Relaxed structures from a DFT study of the intrinsic stacking fault on (111) in a random zinc-blende InP0.25As0.75 alloy

They can include metastable forms and reference structures, such as a clean host or a free molecule. Learned potentials proposed many of the starting structures, and made any amorphous part.

The alloy (54 As, 72 In and 18 P atoms), relaxed in r2SCAN:
144
Lattice="12.8526 -7.4205 0 0 14.8409 0 0 -2.4735 21.0078" pbc="T T T"
In 4.276 -2.481 0.422
In 12.85 -2.465 0.421
In 2.123 1.236 0.434
In 6.448 1.305 0.423
In 4.351 4.909 0.416
In 8.587 4.933 0.382
In 2.142 8.645 0.431
In 6.473 8.621 0.397
In 10.655 8.624 0.415
In 8.565 -2.455 0.503
In 10.717 1.303 0.493
In 12.787 4.912 0.501
As 8.613 4.926 3.036
As 6.45 8.67 3.039
As 10.694 -6.197 3.06
As 4.275 -2.471 3.055
P 8.569 -2.447 3.072
As 12.823 -2.448 3.052
As 2.124 1.229 3.07
As 6.467 1.243 3.065
P 10.717 1.259 3.075
As 4.302 4.93 3.054
P 12.825 4.924 3.082
As 2.102 8.677 3.07
In 8.58 -4.875 3.927
In 12.828 -4.929 3.934
In 2.084 -1.275 3.912
In 6.452 -1.252 3.917
In 10.66 -1.187 3.891
In 2.143 6.184 3.92
In 6.463 6.178 3.914
In 4.283 9.884 3.921
In 4.294 2.444 3.953
In 8.628 2.457 3.975
In 12.794 2.499 3.967
In 10.751 6.16 3.975
As 10.701 -1.206 6.534
P 12.814 2.496 6.547
As 6.467 6.161 6.545
As 12.822 -4.952 6.575
As 8.582 -4.94 6.568
As 2.109 -1.259 6.554
As 6.424 -1.216 6.563
As 4.297 2.451 6.589
P 8.617 2.485 6.553
P 10.723 6.138 6.553
As 2.136 6.185 6.555
As 4.277 9.891 6.56
In 12.796 -7.454 7.422
In 8.571 0.063 7.419
In 12.846 0.068 7.388
In 2.135 3.698 7.448
In 6.497 3.668 7.399
In 10.713 3.709 7.429
In 4.307 7.401 7.421
In 8.64 7.389 7.39
In 2.081 11.091 7.411
In 6.427 -3.699 7.457
In 10.702 -3.67 7.495
In 4.253 -0.028 7.496
As 12.832 0.007 10.03
As 6.45 3.686 10.038
P 10.712 3.71 10.01
As 8.604 7.418 10.031
As 12.848 -7.416 10.062
As 6.437 -3.68 10.094
P 10.705 -3.684 10.07
P 4.265 -0.012 10.076
As 8.572 0.004 10.058
As 2.124 3.689 10.085
As 4.287 7.412 10.054
As 2.128 11.142 10.054
In 10.717 -6.11 10.917
In 12.804 -2.483 10.939
In 6.38 1.195 10.91
In 10.707 1.302 10.912
In 4.293 4.928 10.933
In 8.626 4.916 10.903
In 12.789 4.925 10.909
In 2.131 8.653 10.933
In 6.441 8.652 10.919
In 8.625 -2.479 10.98
In 4.271 -2.425 10.969
In 2.177 1.199 10.976
As 10.715 -6.139 13.563
P 8.569 -2.469 13.566
As 12.836 -2.481 13.595
P 4.29 -2.448 13.55
P 2.156 1.222 13.563
As 6.408 1.195 13.554
As 10.711 1.234 13.562
As 4.277 4.915 13.58
As 8.586 4.935 13.551
As 2.142 8.663 13.575
As 6.432 8.685 13.562
As 0.006 12.376 13.555
In 6.425 -3.638 14.387
In 0.037 0.037 14.405
In 4.238 -0.026 14.419
In 8.569 -0.047 14.429
In 6.442 3.679 14.445
In 4.291 7.413 14.442
In 8.579 7.421 14.434
In 2.199 11.167 14.405
In 10.649 -3.67 14.493
In 2.13 3.641 14.465
In 10.722 3.705 14.487
In -0.001 7.427 14.503
As 6.448 -3.69 17.043
P 2.105 3.714 17.05
As 12.847 -7.387 17.057
P 10.723 -3.689 17.07
As 4.279 0.018 17.067
As 8.606 -0.014 17.087
P 12.843 -0.026 17.083
As 6.423 3.698 17.093
As 10.713 3.681 17.127
As 4.256 7.406 17.083
As 8.576 7.416 17.08
As 2.145 11.125 17.054
In 10.702 -6.112 17.925
In 12.846 -2.474 17.884
In 2.135 1.298 17.923
In 4.219 4.902 17.911
In 2.078 8.63 17.927
In 6.417 8.665 17.931
In 0.008 12.385 17.947
In 4.288 -2.467 17.95
In 8.628 -2.501 17.953
In 6.447 1.216 17.99
In 10.774 1.187 18.009
In 8.566 4.942 18.014
As 12.829 -2.454 20.538
As 10.689 -6.186 20.569
As 4.3 -2.454 20.582
As 8.593 -2.452 20.596
As 2.16 1.247 20.558
P 6.465 1.248 20.563
P 10.708 1.234 20.589
As 4.294 4.923 20.553
P 8.568 4.909 20.579
As 12.828 4.918 20.587
As 2.099 8.661 20.571
As 6.443 8.653 20.57

The alloy (54 As, 72 In and 18 P atoms), relaxed in r2SCAN:
144
Lattice="12.8526 -7.4205 0 0 14.8409 0 2.1421 1.2367 21.0081" pbc="T T T"
In 12.851 -2.464 0.415
In 2.126 1.238 0.427
In 6.446 1.301 0.416
In 4.344 4.914 0.41
In 8.593 4.938 0.381
In 2.144 8.644 0.436
In 6.479 8.615 0.402
In 10.653 8.624 0.419
In 4.275 12.364 0.428
In 8.566 -2.454 0.505
In 10.715 1.307 0.489
In 12.789 4.911 0.509
As 12.821 -2.451 3.047
As 8.612 4.924 3.035
As 6.45 8.663 3.042
P 8.568 -2.449 3.074
As 2.124 1.225 3.064
As 6.466 1.237 3.06
P 10.715 1.257 3.071
As 4.297 4.928 3.05
P 12.824 4.921 3.088
As 10.69 8.641 3.064
As 2.099 8.671 3.074
As 4.274 12.368 3.059
In 12.828 -4.932 3.93
In 6.452 -1.255 3.921
In 10.661 -1.188 3.89
In 4.293 2.441 3.949
In 2.14 6.179 3.923
In 6.46 6.172 3.914
In 4.282 9.881 3.918
In 8.577 9.964 3.93
In 2.083 13.565 3.914
In 8.626 2.454 3.972
In 12.792 2.496 3.967
In 10.748 6.157 3.977
As 10.707 -1.2 6.535
P 12.814 2.5 6.546
As 6.466 6.163 6.546
As 12.826 -4.949 6.572
As 6.429 -1.215 6.567
As 4.302 2.451 6.586
P 8.62 2.489 6.551
P 10.721 6.142 6.554
As 2.138 6.186 6.558
As 4.277 9.895 6.556
As 8.58 9.906 6.57
As 2.111 13.585 6.555
In 8.575 0.068 7.419
In 12.851 0.074 7.392
In 2.141 3.698 7.448
In 6.499 3.669 7.4
In 10.715 3.712 7.431
In 4.307 7.407 7.42
In 8.636 7.393 7.39
In 12.796 7.388 7.416
In 2.082 11.092 7.409
In 10.704 -3.669 7.49
In 4.256 -0.028 7.497
In 6.424 11.143 7.461
As 12.838 0.016 10.034
As 6.451 3.687 10.039
P 10.715 3.71 10.013
As 8.597 7.417 10.031
P 10.702 -3.689 10.063
P 4.265 -0.019 10.077
As 8.571 0.007 10.057
As 2.129 3.686 10.084
As 4.284 7.418 10.054
As 12.846 7.417 10.054
As 2.128 11.136 10.053
As 6.426 11.154 10.1
In 12.801 -2.48 10.917
In 6.374 1.195 10.91
In 10.708 1.303 10.916
In 4.296 4.938 10.93
In 8.63 4.917 10.903
In 12.795 4.92 10.915
In 6.437 8.647 10.936
In 10.718 8.721 10.907
In 8.616 -2.481 10.964
In 2.173 1.191 10.965
In 2.138 8.657 10.956
In 4.261 12.41 10.981
P 8.554 -2.473 13.547
P 2.146 1.211 13.549
As 8.595 4.939 13.55
As 12.832 -2.478 13.566
As 6.397 1.198 13.553
As 10.714 1.24 13.566
As 4.281 4.933 13.576
As 12.873 4.953 13.565
As 2.154 8.674 13.605
As 6.428 8.677 13.582
As 10.721 8.686 13.553
P 4.273 12.383 13.565
In 10.644 -3.677 14.439
In 8.565 -0.051 14.402
In 4.226 -0.03 14.413
In 2.129 3.639 14.408
In 6.445 3.69 14.431
In 8.586 7.423 14.447
In 12.889 7.451 14.424
In 6.415 11.202 14.389
In 12.859 0.001 14.492
In 10.733 3.716 14.491
In 4.292 7.414 14.5
In 2.19 11.168 14.48
As 6.395 11.135 17.045
As 10.702 -3.703 17.082
As 4.265 -0.014 17.059
As 8.593 -0.001 17.053
P 12.882 0.013 17.07
As 2.13 3.724 17.058
As 6.439 3.73 17.077
As 10.753 3.704 17.132
P 4.254 7.437 17.074
As 8.564 7.412 17.095
As 12.856 7.4 17.081
P 2.144 11.114 17.067
In 12.843 -2.409 17.925
In 6.426 1.234 17.929
In 10.779 1.197 17.944
In 4.278 5.004 17.904
In 6.369 8.636 17.906
In 2.14 8.669 17.887
In 4.223 12.338 17.939
In 8.546 -2.472 17.956
In 2.135 1.245 17.964
In 8.591 4.937 18.014
In 12.933 4.916 18.001
In 10.714 8.655 17.997
As 4.299 4.957 20.544
As 6.44 8.642 20.549
As 2.119 8.683 20.54
As 8.582 -2.482 20.589
As 12.831 -2.478 20.569
As 2.115 1.206 20.599
As 6.44 1.254 20.566
As 10.737 1.256 20.59
P 8.607 4.964 20.58
P 12.856 4.951 20.584
P 10.715 8.62 20.566
As 4.245 12.37 20.58

The alloy (54 As, 72 In and 18 P atoms), relaxed in r2SCAN:
144
Lattice="12.8526 -7.4205 0 0 14.8409 0 -2.1421 1.2367 21.0078" pbc="T T T"
In 2.121 1.239 0.431
In 6.452 1.302 0.415
In 4.347 4.911 0.412
In 8.586 4.941 0.376
In 0 4.952 0.42
In 2.142 8.646 0.432
In 6.478 8.617 0.404
In 10.653 8.621 0.416
In 4.276 12.36 0.427
In 8.563 -2.449 0.51
In 10.712 1.303 0.492
In 12.79 4.913 0.504
As 8.615 4.924 3.031
As 6.454 8.664 3.044
P 8.571 -2.448 3.078
As 2.126 1.225 3.068
As 6.472 1.238 3.059
P 10.718 1.255 3.073
As 4.302 4.928 3.051
As -0.027 4.967 3.051
As 10.695 8.639 3.061
As 2.103 8.673 3.071
P -0.024 12.341 3.084
As 4.279 12.367 3.058
In 8.582 -4.878 3.928
In 6.454 -1.254 3.921
In 10.664 -1.189 3.892
In 4.297 2.441 3.948
In -0.023 2.487 3.935
In 2.144 6.181 3.922
In 6.464 6.172 3.914
In 4.284 9.881 3.92
In 2.087 13.564 3.914
In 8.63 2.456 3.971
In 10.752 6.155 3.975
In -0.057 9.917 3.966
As 10.701 -1.202 6.537
P 8.617 2.488 6.55
As 6.463 6.161 6.545
P -0.042 9.922 6.546
As 8.579 -4.938 6.568
As 6.425 -1.213 6.566
As -0.034 2.471 6.576
As 4.298 2.454 6.584
P 10.72 6.139 6.553
As 2.132 6.19 6.558
As 4.273 9.897 6.559
As 2.109 13.587 6.556
In 8.572 0.069 7.42
In 2.135 3.7 7.444
In 6.497 3.668 7.4
In 10.711 3.71 7.431
In 4.305 7.407 7.416
In 8.635 7.39 7.388
In -0.01 7.497 7.393
In 2.078 11.095 7.413
In -0.059 14.808 7.42
In 6.425 -3.697 7.456
In 10.698 -3.668 7.496
In 4.255 -0.024 7.497
As 6.459 3.681 10.039
P 10.711 3.706 10.015
As -0.025 7.437 10.035
As 4.289 7.415 10.048
As 8.602 7.412 10.029
As 6.435 -3.684 10.094
P 10.701 -3.685 10.07
P 4.272 -0.014 10.076
As 8.574 0.009 10.06
As 2.129 3.687 10.079
As 2.126 11.14 10.057
As -0.006 14.838 10.059
In 10.716 -6.116 10.91
In 6.382 1.193 10.923
In 10.702 1.306 10.935
In -0.047 4.941 10.92
In 4.303 4.931 10.917
In 8.631 4.915 10.912
In 6.444 8.649 10.921
In 2.135 8.651 10.939
In -0.068 12.34 10.917
In 8.617 -2.472 10.977
In 4.27 -2.429 10.968
In 2.177 1.193 10.962
P 2.155 1.213 13.545
As 10.711 -6.15 13.554
P 4.287 -2.453 13.55
P 8.553 -2.459 13.561
As 6.407 1.198 13.57
As 10.702 1.243 13.592
As -0.014 4.943 13.569
As 4.292 4.921 13.561
As 8.591 4.937 13.562
As 2.153 8.66 13.582
As 6.435 8.681 13.564
As 0 12.37 13.565
In 10.645 -3.668 14.438
In 6.418 -3.645 14.389
In 0.038 0.038 14.398
In 4.232 -0.031 14.416
In 2.142 3.643 14.406
In 2.196 11.165 14.413
In 8.561 -0.05 14.464
In 6.444 3.688 14.455
In 10.718 3.716 14.533
In 0.004 7.425 14.492
In 4.301 7.406 14.456
In 8.577 7.422 14.453
As 6.428 -3.698 17.047
P 8.595 0.004 17.05
As -0.003 14.837 17.048
As 10.687 -3.674 17.081
As 4.295 0.003 17.063
As 2.144 3.721 17.058
As 6.469 3.7 17.106
P 10.704 3.685 17.105
P -0.032 7.44 17.07
As 4.278 7.409 17.101
As 8.568 7.391 17.102
As 2.122 11.127 17.062
In 10.709 -6.171 17.945
In 8.545 -2.402 17.943
In 6.494 1.196 17.927
In 10.7 1.234 17.894
In -0.004 5.009 17.904
In 2.083 8.63 17.915
In -0.055 12.345 17.927
In 2.138 1.241 17.955
In 4.303 4.926 17.996
In 8.635 4.907 18.017
In 6.427 8.665 17.99
In 4.275 12.366 17.951
As 10.684 1.256 20.545
As 0.017 4.956 20.544
As 4.302 -2.482 20.585
As 8.541 -2.476 20.582
As 2.156 1.256 20.585
As 6.453 1.254 20.577
P 8.567 4.948 20.595
P 4.321 4.961 20.567
As 2.154 8.639 20.556
P 6.427 8.625 20.561
As 10.684 8.627 20.585
As -0.039 12.373 20.572

The alloy (54 As, 72 In and 18 P atoms), relaxed in r2SCAN:
144
Lattice="12.8526 -7.4205 0 0 14.8409 0 2.1421 1.2367 21.008" pbc="T T T"
In 12.841 -2.472 0.424
In 2.118 1.23 0.431
In 6.443 1.302 0.411
In 4.337 4.913 0.405
In 8.585 4.938 0.382
In 2.148 8.645 0.435
In 6.49 8.629 0.406
In 10.651 8.625 0.417
In 4.29 12.369 0.43
In 8.576 -2.444 0.504
In 10.709 1.301 0.498
In 12.783 4.9 0.503
As 4.296 4.929 3.046
As 8.61 4.925 3.036
As 6.457 8.671 3.046
As 12.821 -2.453 3.056
P 8.575 -2.444 3.072
As 2.124 1.223 3.067
As 6.467 1.24 3.056
P 10.712 1.257 3.079
P 12.824 4.917 3.083
As 10.694 8.642 3.061
As 2.102 8.674 3.074
As 4.284 12.369 3.06
In 12.829 -4.934 3.937
In 6.458 -1.251 3.92
In 10.663 -1.187 3.899
In 4.294 2.442 3.945
In 2.141 6.181 3.923
In 6.458 6.176 3.911
In 4.284 9.882 3.922
In 8.585 9.969 3.93
In 2.085 13.56 3.908
In 8.623 2.457 3.976
In 12.793 2.495 3.969
In 10.75 6.156 3.974
As 10.701 -1.205 6.542
P 12.811 2.497 6.549
As 6.459 6.163 6.544
As 12.821 -4.955 6.578
As 6.428 -1.214 6.564
As 4.296 2.452 6.582
P 8.611 2.487 6.555
P 10.719 6.137 6.551
As 2.134 6.186 6.559
As 4.275 9.895 6.561
As 8.582 9.905 6.569
As 2.108 13.58 6.55
In 8.572 0.067 7.426
In 12.845 0.071 7.393
In 2.135 3.697 7.446
In 6.491 3.671 7.403
In 10.71 3.708 7.43
In 4.303 7.407 7.426
In 8.634 7.391 7.383
In 12.795 7.381 7.418
In 2.079 11.091 7.413
In 10.703 -3.671 7.5
In 4.253 -0.028 7.488
In 6.427 11.144 7.456
As 12.832 0.012 10.035
As 6.445 3.693 10.043
P 10.71 3.708 10.014
As 8.603 7.42 10.023
P 10.711 -3.691 10.075
P 4.271 -0.015 10.068
As 8.573 0.007 10.065
As 2.13 3.684 10.083
As 4.287 7.425 10.061
As 12.854 7.411 10.056
As 2.131 11.141 10.056
As 6.444 11.165 10.094
In 12.811 -2.482 10.925
In 6.377 1.2 10.905
In 10.706 1.303 10.92
In 4.287 4.943 10.929
In 8.625 4.923 10.895
In 12.789 4.913 10.912
In 2.127 8.658 10.944
In 6.448 8.66 10.92
In 10.726 8.714 10.904
In 8.631 -2.478 10.976
In 2.18 1.189 10.958
In 4.277 12.414 10.961
P 2.15 1.202 13.534
As 6.402 1.204 13.541
As 8.582 4.949 13.534
As 10.723 8.671 13.542
P 4.289 12.39 13.534
P 8.573 -2.465 13.555
As 12.838 -2.48 13.569
As 10.711 1.233 13.566
As 4.27 4.933 13.569
As 12.863 4.945 13.554
As 2.134 8.672 13.582
As 6.442 8.689 13.555
In 12.912 -4.989 14.406
In 6.429 -1.298 14.383
In 4.23 2.425 14.409
In 8.549 2.47 14.429
In 6.43 6.191 14.427
In 4.284 9.965 14.394
In 8.596 9.957 14.421
In 2.19 13.616 14.39
In 10.662 -1.261 14.464
In 12.842 2.484 14.51
In 2.131 6.192 14.485
In 10.72 6.191 14.457
As 6.447 -1.252 17.037
P 10.732 -1.214 17.045
As 4.258 9.894 17.042
As 2.127 13.575 17.045
As 12.861 -4.931 17.057
As 4.254 2.477 17.052
As 8.592 2.468 17.074
P 12.847 2.457 17.086
P 2.105 6.205 17.064
As 6.416 6.18 17.071
As 10.728 6.163 17.109
As 8.598 9.921 17.068
In 8.644 -2.423 17.933
In 12.841 -2.421 17.895
In 6.421 1.239 17.92
In 10.761 1.208 17.916
In 4.21 4.982 17.905
In 2.093 8.64 17.904
In 6.427 8.679 17.923
In 2.128 1.21 17.958
In 8.562 4.942 18.001
In 12.866 4.869 17.998
In 10.729 8.656 17.99
In 4.287 12.367 17.95
As 4.286 4.949 20.55
As 8.6 -2.469 20.576
As 12.827 -2.48 20.554
As 6.435 1.257 20.566
As 10.734 1.261 20.575
P 12.842 4.94 20.587
P 8.6 4.964 20.576
As 6.452 8.648 20.568
P 10.715 8.62 20.568
As 2.115 8.677 20.56
As 4.257 12.376 20.594
As 2.108 16.035 20.599

The alloy (54 As, 72 In and 18 P atoms), relaxed in r2SCAN:
144
Lattice="12.8526 -7.4205 0 0 14.8409 0 -2.1421 1.2367 21.0083" pbc="T T T"
In 2.115 1.237 0.428
In 6.434 1.315 0.417
In 4.332 4.915 0.409
In 8.569 4.945 0.381
In 0.008 4.951 0.434
In 2.153 8.641 0.442
In 6.479 8.621 0.402
In 10.655 8.62 0.419
In 4.28 12.357 0.432
In 8.57 -2.445 0.5
In 10.71 1.304 0.49
In 12.791 4.906 0.494
As 4.293 4.931 3.049
As 8.604 4.927 3.035
As 6.451 8.668 3.043
P 8.572 -2.445 3.069
As 2.121 1.226 3.064
As 6.463 1.246 3.061
P 10.715 1.257 3.073
As -0.026 4.967 3.063
As 10.694 8.639 3.063
As 2.105 8.673 3.079
P -0.026 12.339 3.076
As 4.278 12.367 3.062
In 8.582 -4.874 3.924
In 6.456 -1.25 3.915
In 10.663 -1.187 3.893
In 4.289 2.445 3.948
In -0.025 2.485 3.94
In 2.143 6.183 3.932
In 6.455 6.176 3.915
In 4.285 9.882 3.928
In 2.083 13.564 3.909
In 8.626 2.457 3.973
In 10.75 6.152 3.97
In -0.059 9.917 3.966
As 10.705 -1.204 6.538
P 10.724 6.136 6.549
As 6.463 6.163 6.546
P -0.039 9.919 6.546
As 8.586 -4.936 6.565
As 6.431 -1.215 6.561
As -0.027 2.465 6.581
As 4.297 2.452 6.583
P 8.617 2.487 6.553
As 2.138 6.187 6.567
As 4.281 9.894 6.565
As 2.112 13.581 6.551
In 8.574 0.067 7.422
In 6.494 3.669 7.397
In 10.713 3.708 7.432
In 4.308 7.407 7.43
In 8.639 7.391 7.38
In -0.005 7.494 7.393
In 2.082 11.091 7.412
In -0.055 14.801 7.421
In 6.433 -3.697 7.457
In 10.706 -3.67 7.496
In 4.257 -0.029 7.488
In 2.138 3.698 7.452
As 6.438 3.691 10.036
P 10.704 3.709 10.016
As -0.025 7.436 10.036
As 8.6 7.421 10.02
As 6.441 -3.679 10.095
P 10.708 -3.688 10.072
P 4.268 -0.018 10.067
As 8.567 0.006 10.062
As 2.126 3.686 10.088
As 4.283 7.424 10.064
As 2.127 11.14 10.056
As -0.003 14.832 10.06
In 10.721 -6.122 10.902
In 6.372 1.2 10.903
In 10.699 1.302 10.92
In -0.045 4.943 10.926
In 4.287 4.942 10.932
In 8.614 4.924 10.889
In 2.125 8.658 10.948
In 6.446 8.656 10.92
In -0.066 12.334 10.913
In 8.629 -2.478 10.976
In 4.274 -2.431 10.961
In 2.181 1.19 10.958
As 10.719 -6.164 13.539
P 4.293 -2.455 13.535
P 2.161 1.207 13.534
As 6.4 1.207 13.539
As 8.567 4.949 13.528
P 8.574 -2.467 13.554
As 10.706 1.228 13.565
As -0.012 4.946 13.571
As 4.279 4.934 13.572
As 2.142 8.669 13.586
As 6.442 8.68 13.556
As 0.016 12.364 13.555
In 8.584 -4.886 14.425
In 6.432 -1.293 14.376
In 2.198 -1.22 14.389
In 0.064 2.432 14.391
In 4.237 2.434 14.424
In 8.547 2.473 14.425
In 10.71 6.187 14.425
In 4.293 9.962 14.403
In 10.659 -1.265 14.471
In 2.142 6.186 14.49
In 6.428 6.192 14.458
In -0.01 9.895 14.5
As 6.453 -1.241 17.028
As 0.01 2.488 17.037
As 2.14 13.583 17.041
As 8.58 -4.923 17.073
P 10.724 -1.221 17.054
As 4.27 2.491 17.071
As 8.585 2.474 17.07
P 2.124 6.194 17.07
As 6.416 6.182 17.11
As 10.706 6.156 17.07
P -0.005 9.861 17.073
As 4.273 9.889 17.053
In 4.305 -2.471 17.941
In 8.629 -2.429 17.942
In 2.134 1.225 17.95
In 6.431 1.238 17.941
In 10.747 1.21 17.907
In -0.004 4.996 17.876
In 2.1 8.633 17.892
In 10.725 8.645 17.936
In -0.001 12.293 17.922
In 8.567 4.936 18.027
In 4.218 4.983 17.974
In 6.428 8.674 17.987
As 0.011 4.952 20.529
As 2.161 8.64 20.545
As 4.308 -2.477 20.583
As 8.556 -2.477 20.587
As 2.15 1.251 20.588
As 6.438 1.268 20.593
As 10.693 1.254 20.563
P 4.302 4.972 20.556
P 8.551 4.953 20.608
P 6.427 8.626 20.566
As 10.682 8.621 20.583
As -0.03 12.362 20.574

The alloy (54 As, 72 In and 18 P atoms), relaxed in r2SCAN:
144
Lattice="12.8526 -7.4205 0 0 14.8409 0 0 -2.4735 21.0077" pbc="T T T"
In 4.279 -2.48 0.419
In 12.848 -2.465 0.42
In 2.116 1.216 0.44
In 6.442 1.312 0.425
In 4.343 4.913 0.408
In 8.584 4.933 0.377
In 6.478 8.625 0.404
In 10.658 8.609 0.417
In 2.143 8.652 0.442
In 8.569 -2.445 0.494
In 10.717 1.315 0.505
In 12.789 4.9 0.497
As 4.299 4.931 3.049
As 8.611 4.923 3.032
As 6.453 8.669 3.044
As 10.697 -6.206 3.062
As 4.277 -2.475 3.052
As 12.823 -2.45 3.053
P 8.572 -2.445 3.065
As 2.12 1.217 3.074
As 6.466 1.243 3.067
P 10.716 1.261 3.084
P 12.825 4.915 3.078
As 2.103 8.677 3.079
In 8.585 -4.874 3.922
In 12.827 -4.933 3.935
In 2.084 -1.285 3.914
In 6.453 -1.254 3.914
In 10.662 -1.187 3.892
In 4.289 2.444 3.947
In 2.142 6.183 3.924
In 6.462 6.176 3.913
In 4.285 9.884 3.925
In 8.625 2.459 3.98
In 12.795 2.498 3.975
In 10.751 6.151 3.974
As 10.702 -1.201 6.537
As 6.463 6.167 6.544
As 12.823 -4.951 6.577
As 8.585 -4.934 6.563
As 2.111 -1.258 6.554
As 6.428 -1.212 6.559
As 4.296 2.456 6.584
P 8.614 2.492 6.558
P 12.813 2.502 6.553
P 10.722 6.139 6.552
As 2.136 6.191 6.559
As 4.278 9.899 6.563
In 12.797 -7.457 7.419
In 8.572 0.069 7.419
In 12.845 0.074 7.392
In 2.135 3.702 7.449
In 6.491 3.673 7.401
In 10.712 3.711 7.434
In 4.306 7.409 7.425
In 8.638 7.393 7.384
In 2.082 11.094 7.418
In 6.432 -3.694 7.455
In 10.704 -3.667 7.496
In 4.256 -0.025 7.489
As 12.828 0.011 10.034
As 6.44 3.689 10.041
P 10.707 3.705 10.017
As 8.602 7.414 10.025
As 6.445 -3.68 10.093
P 10.707 -3.692 10.072
As 0 -0.014 10.058
P 4.271 -0.018 10.069
As 8.569 0.003 10.058
As 2.125 3.683 10.085
As 4.284 7.42 10.06
As 2.132 11.139 10.061
In 10.725 -6.127 10.9
In 12.806 -2.481 10.925
In 6.377 1.197 10.905
In 10.7 1.299 10.918
In 4.284 4.938 10.932
In 8.619 4.916 10.896
In 12.789 4.909 10.916
In 2.126 8.655 10.943
In 6.445 8.655 10.916
In 8.63 -2.477 10.976
In 4.28 -2.43 10.963
In 2.181 1.188 10.958
As 10.723 -6.164 13.536
P 4.296 -2.449 13.537
P 2.157 1.208 13.533
As 6.407 1.207 13.542
As 8.574 4.939 13.536
P 8.575 -2.456 13.555
As 12.835 -2.473 13.57
As 10.702 1.23 13.564
As 4.272 4.932 13.572
As 2.135 8.672 13.581
As 6.44 8.688 13.551
As 0.012 12.361 13.558
In 8.59 -4.877 14.406
In 6.433 -1.29 14.393
In 2.194 -1.222 14.383
In 0.064 2.437 14.396
In 4.241 2.426 14.417
In 6.43 6.193 14.432
In 10.711 6.191 14.433
In 4.285 9.965 14.395
In 10.66 -1.256 14.48
In 8.55 2.463 14.452
In 12.834 2.47 14.505
In 2.134 6.191 14.484
As 2.134 -1.262 17.033
As 6.457 -1.24 17.049
As 0.011 2.498 17.044
As 4.257 9.891 17.044
As 8.589 -4.907 17.05
P 10.729 -1.208 17.064
P 12.835 2.431 17.081
As 4.275 2.477 17.063
As 8.594 2.455 17.103
P 2.11 6.202 17.062
As 6.416 6.185 17.076
As 10.711 6.163 17.079
In 10.72 -6.18 17.938
In 4.297 -2.472 17.94
In 12.844 -2.415 17.897
In 2.132 1.22 17.94
In 4.213 4.983 17.913
In 2.091 8.635 17.903
In 6.434 8.685 17.926
In 0.002 12.28 17.921
In 8.645 -2.427 17.951
In 6.425 1.236 17.983
In 10.758 1.201 17.981
In 8.559 4.938 18.002
As 10.69 -6.199 20.585
As 4.3 -2.452 20.58
As 8.596 -2.433 20.6
As 12.826 -2.444 20.555
As 2.153 1.227 20.575
P 10.705 1.237 20.575
P 6.457 1.254 20.563
As 4.295 4.937 20.56
P 8.566 4.908 20.577
As 12.825 4.897 20.572
As 2.107 8.659 20.559
As 6.448 8.656 20.571
